Relaxed point defects in Sc2Ti2O7 (C2/m)

Each is one defect in a periodic cell, named by the atoms that it adds and removes. Nearby atoms may have rearranged, and its site needn't be the most stable one. Unless it was free, the lattice is the bulk crystal's, which may come from another functional.

Cu in place of one Sc atom (CuO112Sc31Ti32, charge -2), relaxed in r2SCAN:
176
Lattice="1.8537 8.8922 -10.1736 -1.8537 8.8922 10.1736 10.8751 0 10.1624" pbc="T T T"
Ti 3.129 8.954 -8.166
O 1.399 8.915 -7.619
O 3.938 8.902 -6.445
Sc 0.928 6.109 -5.095
Sc 4.111 7.23 -5.087
Sc 4.107 10.567 -5.09
Sc 0.929 11.676 -5.069
O 2.19 7.367 -4.081
O 2.217 10.45 -4.028
O 1.116 4.429 -3.786
O 4.286 8.891 -3.721
O 1.1 13.348 -3.698
Ti 2.183 8.896 -3.071
Ti 8.537 8.904 -3.08
O 3.606 4.612 -2.682
O 6.809 8.91 -2.562
O 0.463 8.906 -2.547
Ti 1.886 4.403 -2.002
Ti 5.097 8.891 -2.011
Ti 1.924 13.348 -2.003
O 2.994 8.888 -1.356
O 9.326 8.869 -1.375
O 2.122 2.834 -1.223
O 5.091 7.356 -1.015
O 5.077 10.439 -1.03
O 1.906 11.804 -1.02
O 1.91 14.883 -1.011
O 1.987 5.885 -0.893
Sc -0.001 6.023 0.001
Sc 6.356 6.109 0.001
Sc 3.177 7.212 0.017
Sc 9.541 7.235 -0.015
Sc 3.177 10.562 0.002
Sc 9.526 10.581 0.007
Sc -0.001 11.684 0
Sc 6.358 11.682 -0.012
O 4.478 2.919 1.024
O 7.628 7.343 1.022
O 1.256 7.385 0.999
O 1.271 10.446 1.019
O 7.594 10.415 1.006
O 4.456 11.803 1.018
O 4.467 14.878 1.013
O 1.27 16.304 0.986
O 1.432 1.651 1.143
O 4.474 6.008 1.055
O 6.561 4.452 1.363
O 3.364 8.91 1.371
O 9.712 8.876 1.355
O 6.569 13.34 1.358
O 0.186 13.358 1.352
O 0.108 4.569 1.484
Ti 4.418 4.454 2.022
Ti 1.253 8.896 2.004
Ti 7.616 8.887 2.007
Ti 4.453 13.344 2.009
O 9.087 4.456 2.536
O -0.465 8.906 2.547
O 2.726 13.35 2.524
O 2.715 4.458 2.566
O 5.898 8.876 2.557
Ti 0.974 4.446 3.091
Ti 7.366 4.455 3.071
Ti 4.176 8.897 3.08
Ti 10.558 8.907 3.056
Ti 1.008 13.349 3.061
Ti 7.409 13.378 3.071
O 5.26 4.457 3.721
O 2.073 8.894 3.722
O 8.43 8.907 3.717
O 5.246 13.347 3.721
O 10.525 7.352 4.026
O 0.99 11.806 4.039
O 4.165 16.249 4.041
O 4.168 1.556 4.06
O 0.97 2.887 4.085
O 7.344 2.91 4.052
O 0.973 5.997 4.086
O 7.348 5.996 4.056
O 4.157 7.356 4.071
O 4.167 10.44 4.064
O 10.537 10.403 4.118
O 7.361 11.826 4.064
O 0.993 14.885 4.054
O 7.308 14.927 4.062
Sc 5.437 2.79 5.081
Sc 5.437 6.122 5.082
Sc 2.241 7.234 5.09
Sc 8.631 7.235 5.071
Sc 2.251 10.573 5.083
Sc 8.622 10.573 5.08
Sc 5.437 11.693 5.08
Sc 5.437 15.02 5.082
O 0.338 10.408 6.049
O 6.707 1.56 6.105
O 3.53 2.913 6.108
O 9.898 2.892 6.078
O 3.526 5.998 6.109
O 9.902 6.002 6.079
O 0.346 7.356 6.134
O 6.714 7.36 6.09
O 6.707 10.442 6.098
O 3.513 11.827 6.096
O 9.882 11.808 6.123
O 3.568 14.931 6.103
O 9.882 14.886 6.108
O 6.708 16.252 6.119
O 5.616 4.457 6.442
O 2.442 8.906 6.446
O 8.8 8.894 6.441
O 5.628 13.345 6.44
Ti 3.507 4.455 7.092
Ti 9.901 4.451 7.072
Ti 0.315 8.91 7.107
Ti 6.696 8.899 7.083
Ti 3.463 13.378 7.09
Ti 9.865 13.35 7.102
O 1.786 4.453 7.625
O 8.162 4.467 7.608
O 4.974 8.88 7.605
O 8.147 13.351 7.638
Ti 6.456 4.455 8.143
Ti 3.255 8.888 8.156
Ti 9.62 8.896 8.159
Ti 6.42 13.342 8.152
O 10.768 4.571 8.678
O 4.313 4.452 8.8
O 1.159 8.878 8.809
O 7.509 8.911 8.792
O 4.301 13.339 8.804
O 10.687 13.357 8.811
O 9.444 1.635 9.038
O 6.398 2.921 9.141
O 6.396 6.01 9.108
O 3.244 7.343 9.139
O 9.603 10.444 9.145
O 6.416 11.8 9.142
O 9.618 7.385 9.165
O 3.277 10.414 9.16
O 6.406 14.875 9.15
O 9.599 16.292 9.162
Sc 7.696 7.212 10.146
Cu 10.864 1.893 10.184
Sc 4.517 6.11 10.161
Sc 1.331 7.236 10.176
Sc 1.345 10.583 10.16
Sc 7.696 10.562 10.162
Sc 4.515 11.681 10.174
Sc 10.874 15.05 10.162
O 8.888 5.882 11.051
O 5.782 7.357 11.179
O 5.797 10.441 11.194
O 8.966 11.807 11.182
O 8.966 14.888 11.177
O 8.757 2.827 11.393
O 1.545 8.868 11.538
O 7.88 8.887 11.519
Ti 8.988 4.401 12.165
Ti 5.776 8.892 12.174
Ti 8.949 13.351 12.165
O 4.064 8.91 12.724
O 7.264 4.612 12.833
Ti 2.336 8.902 13.242
Ti 8.69 8.895 13.235
O 9.755 4.43 13.947
O 6.588 8.892 13.884
O 9.774 13.348 13.86
O 8.683 7.365 14.241
O 8.658 10.447 14.196
Sc 6.763 7.23 15.25
Sc 9.944 11.677 15.232
Sc 9.945 6.109 15.258
Sc 6.767 10.567 15.254
O 6.934 8.902 16.607
O 9.473 8.919 17.782
Ti 7.743 8.949 18.328

Cu in place of one Sc atom (CuO112Sc31Ti32, charge -1, atomic moments summing to 1 μB), relaxed in r2SCAN:
176
Lattice="1.8537 8.8922 -10.1736 -1.8537 8.8922 10.1736 10.8751 0 10.1624" pbc="T T T"
Ti 3.111 8.956 -8.208
O 3.918 8.921 -6.472
Sc 0.931 6.109 -5.095
Sc 4.112 7.239 -5.103
Sc 4.111 10.565 -5.09
O 2.195 7.371 -4.085
O 2.205 10.444 -4.053
O 1.107 4.431 -3.787
O 4.292 8.9 -3.73
O 1.107 13.34 -3.709
Ti 2.187 8.895 -3.076
Ti 8.557 8.913 -3.074
O 3.611 4.686 -2.709
O 0.467 8.89 -2.542
O 6.83 8.906 -2.544
O 3.645 13.34 -2.541
Ti 1.906 4.429 -2.026
Ti 5.11 8.89 -2.016
Ti 1.927 13.337 -2.005
O 3 8.884 -1.363
O 9.359 8.898 -1.36
O 2.173 2.874 -1.256
O 5.098 7.359 -1.014
O 5.08 10.433 -1.03
O 1.906 11.794 -1.022
O 1.911 14.871 -1.007
O 1.964 5.919 -0.916
Sc 0.025 6.03 -0.011
Sc 6.359 6.11 0.002
Sc 3.185 7.214 0.014
Sc 9.539 7.227 -0.004
Sc 3.176 10.554 0.001
Sc 9.502 10.55 -0.002
Sc 6.351 11.676 -0.01
Sc 0.001 15.016 0.001
O 1.301 1.581 0.946
O 4.464 2.91 1.018
O 4.472 5.997 1.044
O 1.262 7.337 1.04
O 7.63 7.35 1.025
O 1.265 10.417 1.009
O 7.604 10.427 1.023
O 4.447 11.805 1.013
O 4.463 14.884 1.02
O 1.256 16.283 1
O 0.126 4.353 1.393
O 6.552 4.446 1.362
O 3.361 8.899 1.371
O 9.704 8.889 1.367
O 0.183 13.341 1.353
O 6.549 13.337 1.365
Ti 4.429 4.444 2.011
Ti 1.249 8.878 2.011
Ti 7.609 8.889 2.018
Ti 4.438 13.346 2.005
O 2.708 4.451 2.539
O 9.083 4.454 2.532
O 12.257 8.979 2.493
O 2.718 13.349 2.527
O -0.466 8.904 2.558
O 5.892 8.884 2.557
Ti 0.985 4.429 3.072
Ti 7.365 4.451 3.072
Ti 4.17 8.898 3.084
Ti 10.55 8.913 3.06
Ti 0.999 13.344 3.067
Ti 7.347 13.364 3.089
O 5.254 4.453 3.72
O 2.072 8.891 3.723
O 8.432 8.905 3.725
O 5.249 13.356 3.719
O 10.541 7.37 4.039
O 0.988 11.804 4.047
O 4.16 16.263 4.025
O 4.164 1.559 4.061
O 0.972 2.896 4.063
O 7.349 2.915 4.065
O 0.972 5.981 4.066
O 7.346 5.995 4.056
O 4.158 7.354 4.069
O 4.165 10.44 4.072
O 10.52 10.447 4.065
O 7.346 11.82 4.073
O 0.989 14.884 4.056
O 7.337 14.91 4.071
Sc 5.438 2.791 5.085
Sc -0.926 6.118 5.104
Sc 5.438 6.12 5.084
Sc 2.246 7.225 5.083
Sc 8.629 7.23 5.074
Sc 2.254 10.573 5.087
Sc 8.614 10.569 5.087
Sc 5.428 11.693 5.096
Sc 11.796 11.676 5.092
Sc 5.439 15.04 5.076
O 6.708 1.557 6.106
O 3.529 2.917 6.108
O 9.91 2.869 6.116
O 3.526 5.993 6.108
O 9.895 5.991 6.079
O 0.352 7.35 6.126
O 6.719 7.353 6.099
O 0.337 10.399 6.051
O 6.706 10.438 6.105
O 3.506 11.842 6.1
O 9.889 11.802 6.115
O 9.89 14.881 6.111
O 3.584 14.953 6.089
O 6.715 16.267 6.113
O 5.622 4.458 6.45
O 2.446 8.899 6.442
O 8.806 8.893 6.446
O 5.629 13.358 6.437
Ti 9.908 4.444 7.079
Ti 3.513 4.456 7.1
Ti 0.327 8.901 7.103
Ti 6.699 8.892 7.091
Ti 9.865 13.344 7.103
Ti 3.469 13.402 7.082
O 8.172 4.421 7.626
O 4.982 8.873 7.616
O 8.147 13.342 7.634
O -1.383 8.899 7.653
Ti 6.46 4.436 8.153
Ti 3.258 8.881 8.157
Ti 9.625 8.87 8.161
Ti 6.419 13.344 8.15
O 10.764 4.53 8.705
O 4.326 4.456 8.809
O 1.172 8.867 8.799
O 7.515 8.884 8.804
O 4.301 13.348 8.798
O 10.691 13.338 8.806
O 6.385 2.878 9.116
O 3.25 7.341 9.15
O 3.268 10.414 9.149
O 9.603 10.417 9.146
O 6.41 11.799 9.135
O 9.59 16.23 9.131
O 6.443 5.964 9.168
O 9.618 7.334 9.151
O 6.412 14.88 9.15
O 9.628 1.452 9.357
Sc 1.323 10.584 10.129
Sc 4.524 6.113 10.174
Sc 1.329 7.232 10.176
Sc 7.71 7.227 10.172
Sc 7.688 10.561 10.16
Sc 4.507 11.676 10.164
Sc 10.872 11.664 10.16
Cu 10.591 2.578 10.614
O 8.781 2.995 11.192
O 8.997 6.039 11.233
O 5.79 7.362 11.189
O 5.79 10.444 11.191
O 8.961 11.806 11.17
O 8.967 14.892 11.189
O 1.503 8.899 11.526
O 7.875 8.901 11.53
Ti 8.926 4.505 12.211
Ti 5.767 8.902 12.181
Ti 8.945 13.344 12.164
O 4.045 8.913 12.7
O 7.216 4.54 12.766
Ti 2.32 8.916 13.228
Ti 8.688 8.897 13.242
O 9.754 4.452 13.92
O 6.578 8.892 13.896
O 9.769 13.345 13.861
O 8.655 10.45 14.201
O 8.677 7.366 14.253
Sc 9.945 11.67 15.234
Sc 6.771 7.244 15.277
Sc 6.771 10.562 15.268
O 6.953 8.918 16.651
Ti 7.785 8.923 18.391

Sb in place of one Ti atom (O42SbSc12Ti11, charge +1), loosely relaxed in r2SCAN:
66
Lattice="-0.9268 8.8922 5.0868 -0.9268 -8.8922 5.0868 9.5466 4.4461 -0.0084" pbc="T T T"
O 1.277 1.596 1.014
O 4.466 2.875 1.026
O 3.276 -0.003 1.406
O 6.536 4.435 1.361
Sb 1.289 -0.004 1.997
Ti 4.44 4.419 2.01
O 5.896 0 2.485
O 2.723 4.414 2.548
O 9.051 4.434 2.516
Ti 1.002 -4.415 3.061
Ti 4.237 0 3.106
Ti 1.001 4.414 3.06
Ti 7.328 4.439 3.081
O 2.035 0 3.749
O 8.429 0.024 3.705
O 5.271 4.44 3.716
O 8.441 8.871 3.712
O 0.968 -2.858 4.031
O 0.974 2.857 4.034
O 4.167 7.342 4.041
O 0.982 -5.952 4.067
O 7.34 -2.899 4.053
O 4.163 -1.517 4.1
O 4.169 1.514 4.105
O 7.336 2.902 4.065
O 0.988 5.953 4.063
O 7.345 5.978 4.063
Sc 2.28 -7.18 5.024
Sc 8.587 -1.626 5.037
Sc 2.285 7.176 5.024
Sc 8.592 10.523 5.031
Sc -0.929 -2.762 5.098
Sc 5.438 -2.786 5.097
Sc 2.249 -1.699 5.132
Sc 2.254 1.696 5.133
Sc -0.92 2.757 5.089
Sc 5.444 2.779 5.105
Sc 5.448 6.119 5.084
Sc 5.441 11.672 5.07
O 3.52 -2.934 6.107
O 0.355 -1.552 6.137
O 6.712 -1.531 6.089
O 0.361 1.551 6.137
O 6.721 1.553 6.121
O 3.526 2.927 6.114
O 3.545 6.011 6.115
O 0.357 7.294 6.096
O 6.723 7.342 6.106
O 6.714 10.417 6.07
O -0.745 -4.446 6.442
O 2.438 -0.004 6.448
O -0.749 4.442 6.442
O 5.621 4.452 6.444
Ti 0.33 -0.001 7.113
Ti 6.699 0.001 7.089
Ti 3.516 4.467 7.104
Ti 6.717 8.89 7.069
O -1.385 0.008 7.642
O 4.979 0.001 7.621
O 1.793 4.475 7.63
Ti 3.266 0.001 8.146
Ti 6.438 4.455 8.149
O 1.151 0 8.823
O 4.328 4.456 8.81
O 3.234 1.556 9.12
O 6.418 2.911 9.136

Sb in place of one Ti atom (O42SbSc12Ti11, charge -1), loosely relaxed in r2SCAN:
66
Lattice="-0.9268 8.8922 5.0868 -0.9268 -8.8922 5.0868 9.5466 4.4461 -0.0084" pbc="T T T"
O 1.444 1.725 1.031
O 4.492 3.001 0.969
O 3.577 0.035 1.245
O 6.702 4.452 1.396
Ti 4.45 4.499 2.015
Sb 0.619 0.161 2.129
O 2.74 4.524 2.546
O 5.928 -0.082 2.61
Ti 1.019 -4.458 3.043
Ti 4.147 -0.016 3.006
Ti 0.996 4.502 3.039
Ti 7.312 4.203 3.171
O -0.553 -0.951 3.605
O 2.011 0.01 3.579
O 8.496 0.049 3.666
O 5.248 4.463 3.733
O 8.43 8.927 3.685
O 6.843 2.527 3.818
O 1.009 -6.039 3.92
O 4.13 -1.561 4.017
O 0.95 2.912 3.969
O 4.212 7.394 4.019
O 7.418 -2.898 4.081
O 4.097 1.49 4.063
O 7.41 5.826 4.087
O 0.982 6.003 4.117
O 1.089 -3.043 4.193
Sc 8.6 1.862 4.857
Sc 2.214 1.677 5.019
Sc 8.6 7.22 5.028
Sc 2.295 -7.207 5.076
Sc -0.842 -6.033 5.075
Sc 5.486 -2.723 5.082
Sc 2.263 -1.671 5.06
Sc 5.335 2.723 5.125
Sc -0.895 6.138 5.106
Sc 5.448 6.12 5.054
Sc 2.259 7.31 5.101
Sc 5.464 11.712 5.066
O 6.746 -1.425 6.021
O 0.339 1.542 6.034
O 6.716 7.377 6.045
O 3.618 -2.845 6.138
O 3.429 2.957 6.079
O 3.553 6.027 6.066
O 0.301 7.492 6.146
O 6.703 10.432 6.075
O 0.382 -1.562 6.157
O 6.795 1.715 6.178
O -0.724 -4.371 6.429
O 2.446 0.031 6.394
O -0.729 4.457 6.408
O 5.597 4.453 6.446
Ti 6.747 0.111 7.04
Ti 0.35 0.006 7.061
Ti 3.523 4.501 7.081
Ti 6.674 8.906 7.079
O 4.991 0.078 7.507
O 8.163 4.476 7.568
O 1.811 4.553 7.589
Ti 3.289 0.036 8.108
Ti 6.463 4.474 8.146
O 1.176 0.024 8.766
O 4.351 4.498 8.807
O 3.297 1.576 9.101
O 6.454 2.952 9.164

Sb in place of one Ti atom (O42SbSc12Ti11, atomic moments summing to 0.9 μB), loosely relaxed in r2SCAN:
66
Lattice="-0.9268 8.8922 5.0868 -0.9268 -8.8922 5.0868 9.5466 4.4461 -0.0084" pbc="T T T"
O 1.272 1.583 0.907
O 4.436 2.876 1.012
O 3.357 -0.001 1.406
O 6.438 4.428 1.351
Sb 1.209 0.004 2.038
Ti 4.431 4.421 2.002
O 8.844 4.409 2.2
O 2.704 4.385 2.521
O 5.921 0.001 2.568
Ti 1.004 -4.393 3.053
Ti 4.207 -0.001 3.118
Ti 0.997 4.398 3.063
Ti 7.289 4.439 3.072
O 8.452 0.043 3.702
O 5.247 4.443 3.722
O 8.447 8.859 3.71
O 2.135 0.007 3.879
O 1.003 -5.938 4.022
O 7.327 -2.889 4.038
O 0.979 -2.844 4.045
O 1.008 5.939 4.042
O 4.176 -1.565 4.071
O 4.196 1.553 4.093
O 0.982 2.846 4.053
O 7.362 2.918 4.087
O 7.373 5.969 4.074
O 4.183 7.345 4.068
Sc 2.253 -7.201 5.043
Sc 8.597 -1.63 5.02
Sc 8.6 10.533 5.032
Sc -0.915 -2.765 5.106
Sc 5.43 -2.792 5.099
Sc 2.263 -1.677 5.14
Sc 2.277 1.685 5.148
Sc -0.912 2.76 5.104
Sc 5.457 2.78 5.109
Sc 5.457 6.118 5.092
Sc 2.273 7.19 5.062
Sc 5.426 11.676 5.079
O 0.365 7.298 6.023
O 3.516 -2.9 6.147
O 0.355 -1.546 6.146
O 6.708 -1.533 6.081
O 6.729 1.551 6.129
O 3.556 2.914 6.146
O 3.561 5.998 6.106
O 6.725 7.344 6.115
O 6.698 10.411 6.064
O 0.365 1.549 6.15
O -0.747 -4.452 6.437
O -0.743 4.449 6.434
O 2.442 0.001 6.499
O 5.638 4.456 6.451
Ti 0.342 -0.001 7.128
Ti 6.705 -0.008 7.086
Ti 3.524 4.467 7.109
Ti 6.699 8.897 7.082
O 4.991 -0.006 7.632
O 1.797 4.509 7.606
O -1.377 0.009 7.66
Ti 3.278 0 8.177
Ti 6.443 4.453 8.157
O 1.156 -0.012 8.835
O 4.328 4.451 8.812
O 3.234 1.562 9.124
O 6.406 2.901 9.128

V in place of one Ti atom (O42Sc12Ti11V, charge -1, atomic moments summing to 1.9 μB), loosely relaxed in r2SCAN:
66
Lattice="-0.9268 8.8922 5.0868 -0.9268 -8.8922 5.0868 9.5466 4.4461 -0.0084" pbc="T T T"
O 1.31 1.585 1.023
O 4.446 2.92 1.009
O 3.412 -0.004 1.335
O 6.539 4.446 1.343
V 1.323 -0.003 2.004
Ti 4.452 4.456 2.012
O -0.458 0.006 2.544
O 2.716 4.466 2.517
O 5.89 -0.01 2.594
Ti 7.432 4.452 3.044
Ti 0.991 -4.45 3.061
Ti 4.125 -0.003 3.076
Ti 1.001 4.448 3.06
O 8.44 0.002 3.715
O 5.228 4.446 3.725
O 8.433 8.892 3.713
O 2.091 0 3.768
O 0.969 -6.004 4.021
O 4.148 -1.575 4.037
O 4.156 1.564 4.04
O 0.971 5.998 4.023
O 0.993 -2.926 4.079
O 7.35 -2.909 4.058
O 0.992 2.929 4.085
O 7.342 2.891 4.052
O 7.337 6.004 4.064
O 4.173 7.36 4.068
Sc 2.231 -7.223 5.094
Sc -0.908 -6.136 5.107
Sc 5.436 -2.781 5.079
Sc 2.254 -1.663 5.081
Sc 2.253 1.659 5.081
Sc 8.614 1.67 5.065
Sc 5.446 2.782 5.06
Sc -0.913 6.129 5.114
Sc 5.445 6.105 5.071
Sc 2.231 7.223 5.088
Sc 8.61 7.227 5.071
Sc 5.435 11.677 5.087
O 3.545 -2.88 6.128
O 0.34 -1.541 6.108
O 6.703 -1.538 6.098
O 0.338 1.537 6.107
O 6.711 1.542 6.104
O 3.539 2.885 6.117
O 3.514 5.959 6.081
O 0.378 7.305 6.106
O 6.699 7.351 6.116
O 6.695 10.427 6.109
O -0.754 -4.45 6.445
O -0.743 4.445 6.443
O 5.624 4.442 6.444
O 2.434 -0.002 6.458
Ti 0.328 -0.002 7.098
Ti 6.694 0 7.093
Ti 3.509 4.433 7.088
Ti 6.658 8.89 7.111
O 4.971 0.006 7.617
O 1.793 4.424 7.629
O 8.154 4.44 7.626
Ti 3.253 0.004 8.166
Ti 6.433 4.442 8.158
O 1.146 0.002 8.804
O 4.33 4.449 8.797
O 3.241 1.544 9.148
O 6.415 2.905 9.151

V in place of one Ti atom (O112Sc32Ti31V, charge +1), relaxed in r2SCAN:
176
Lattice="1.8537 8.8922 -10.1736 -1.8537 8.8922 10.1736 10.8751 0 10.1624" pbc="T T T"
V 3.036 8.893 -8.143
O 1.421 8.892 -7.652
O 3.851 8.893 -6.546
Sc 0.929 6.092 -5.069
Sc 4.099 7.201 -5.088
Sc 4.099 10.585 -5.088
Sc 0.93 11.694 -5.071
O 2.199 7.346 -4.071
O 2.2 10.442 -4.069
O 4.286 8.892 -3.764
O 1.107 4.434 -3.704
O 1.107 13.351 -3.704
Ti 2.177 8.894 -3.088
Ti 8.538 8.893 -3.088
O 6.817 8.893 -2.561
Ti 1.921 4.415 -1.988
Ti 5.097 8.892 -2.037
Ti 1.92 13.369 -1.988
O 2.994 8.893 -1.383
O 9.356 8.893 -1.373
O 1.902 5.966 -1.024
O 5.082 7.354 -1.042
O 5.082 10.429 -1.04
O 1.901 11.818 -1.026
O 1.892 2.887 -0.948
O 1.892 14.896 -0.947
Sc 6.356 6.118 -0.018
Sc 3.177 7.224 -0.014
Sc 9.537 7.221 -0.018
Sc 3.177 10.561 -0.013
Sc 9.536 10.565 -0.018
Sc 6.356 11.667 -0.018
O 4.465 2.899 1.024
O 4.451 5.989 1.007
O 1.27 7.353 1.008
O 7.634 7.364 1.001
O 1.27 10.433 1.01
O 7.634 10.423 1.002
O 4.45 11.799 1.005
O 4.466 14.888 1.026
O 1.242 1.459 1.086
O 1.242 16.326 1.086
O 0.175 4.437 1.368
O 6.543 4.452 1.351
O 3.365 8.892 1.353
O 9.747 8.892 1.356
O 0.175 13.348 1.368
O 6.543 13.332 1.352
Ti 4.432 4.45 2
Ti 1.253 8.893 2.001
Ti 7.604 8.893 1.996
Ti 4.432 13.336 2
O 2.711 4.444 2.53
O 9.075 4.444 2.538
O 2.711 13.34 2.53
O 9.075 13.342 2.538
O 5.903 8.892 2.553
Ti 7.353 4.446 3.065
Ti 0.996 4.461 3.075
Ti 4.17 8.892 3.07
Ti 10.476 8.892 3.087
Ti 0.996 13.324 3.075
Ti 7.353 13.339 3.065
O 5.245 4.45 3.711
O 2.071 8.893 3.714
O 8.467 8.893 3.704
O 5.245 13.337 3.711
O 4.125 1.525 4.052
O 0.973 2.919 4.062
O 7.328 2.904 4.051
O 0.976 5.999 4.063
O 7.341 5.989 4.054
O 4.159 7.353 4.059
O 10.553 7.358 4.051
O 4.16 10.431 4.06
O 10.554 10.425 4.052
O 0.975 11.785 4.062
O 7.341 11.795 4.052
O 0.973 14.865 4.064
O 7.328 14.88 4.052
O 4.125 16.261 4.052
Sc 5.419 2.775 5.069
Sc 5.434 6.114 5.078
Sc 2.252 7.229 5.082
Sc 8.615 7.212 5.086
Sc 2.252 10.556 5.083
Sc 8.615 10.573 5.087
Sc 5.434 11.671 5.078
Sc 5.418 15.011 5.07
O 6.695 1.537 6.089
O 3.503 2.925 6.093
O 9.885 2.902 6.097
O 3.529 6 6.11
O 9.891 5.975 6.088
O 0.343 7.353 6.115
O 6.717 7.351 6.097
O 0.344 10.434 6.116
O 6.718 10.436 6.098
O 3.528 11.787 6.108
O 9.891 11.813 6.085
O 3.503 14.863 6.094
O 9.885 14.886 6.098
O 6.695 16.25 6.088
O 5.608 4.44 6.436
O 2.434 8.892 6.445
O 8.803 8.893 6.435
O 5.608 13.345 6.436
Ti 9.869 4.436 7.087
Ti 3.499 4.462 7.095
Ti 0.323 8.893 7.102
Ti 6.701 8.893 7.087
Ti 3.499 13.325 7.095
Ti 9.869 13.351 7.087
O 8.15 4.445 7.613
O 4.978 8.893 7.617
O 11.335 8.893 7.606
O 8.15 13.34 7.613
O 1.784 4.492 7.652
O 1.784 13.293 7.652
Ti 6.43 4.444 8.146
Ti 3.262 8.892 8.145
Ti 6.43 13.339 8.146
Ti 9.619 8.892 8.151
O 4.325 4.448 8.799
O 10.68 4.422 8.808
O 1.15 8.892 8.807
O 7.514 8.893 8.797
O 4.325 13.338 8.799
O 10.681 13.364 8.808
O 9.595 1.539 9.143
O 6.412 2.905 9.137
O 6.419 5.983 9.14
O 9.603 7.349 9.137
O 3.238 7.351 9.142
O 3.239 10.432 9.143
O 9.603 10.435 9.138
O 6.418 11.8 9.137
O 6.413 14.877 9.139
O 9.595 16.245 9.143
Sc 10.843 2.787 10.165
Sc 4.518 6.109 10.166
Sc 10.87 6.11 10.164
Sc 1.369 7.238 10.167
Sc 7.694 7.222 10.159
Sc 1.369 10.546 10.168
Sc 7.694 10.564 10.16
Sc 4.517 11.676 10.165
Sc 10.869 11.675 10.163
Sc 10.843 14.998 10.166
O 8.956 2.904 11.192
O 8.965 5.985 11.187
O 5.787 7.352 11.182
O 5.788 10.435 11.184
O 8.964 11.802 11.185
O 8.957 14.884 11.194
O 1.514 8.892 11.516
O 7.873 8.892 11.524
Ti 8.938 4.45 12.183
Ti 5.782 8.893 12.168
Ti 8.938 13.337 12.183
O 4.055 8.893 12.709
O 10.411 8.892 12.702
Ti 2.343 8.893 13.213
Ti 8.692 8.892 13.236
O 9.759 4.456 13.892
O 6.58 8.893 13.883
O 9.759 13.33 13.892
O 8.667 7.354 14.228
O 8.668 10.429 14.229
Sc 6.754 7.224 15.244
Sc 6.754 10.562 15.245
Sc 9.942 6.124 15.252
Sc 9.942 11.662 15.252
O 6.938 8.892 16.61
O 9.478 8.893 17.802
Ti 7.754 8.892 18.319
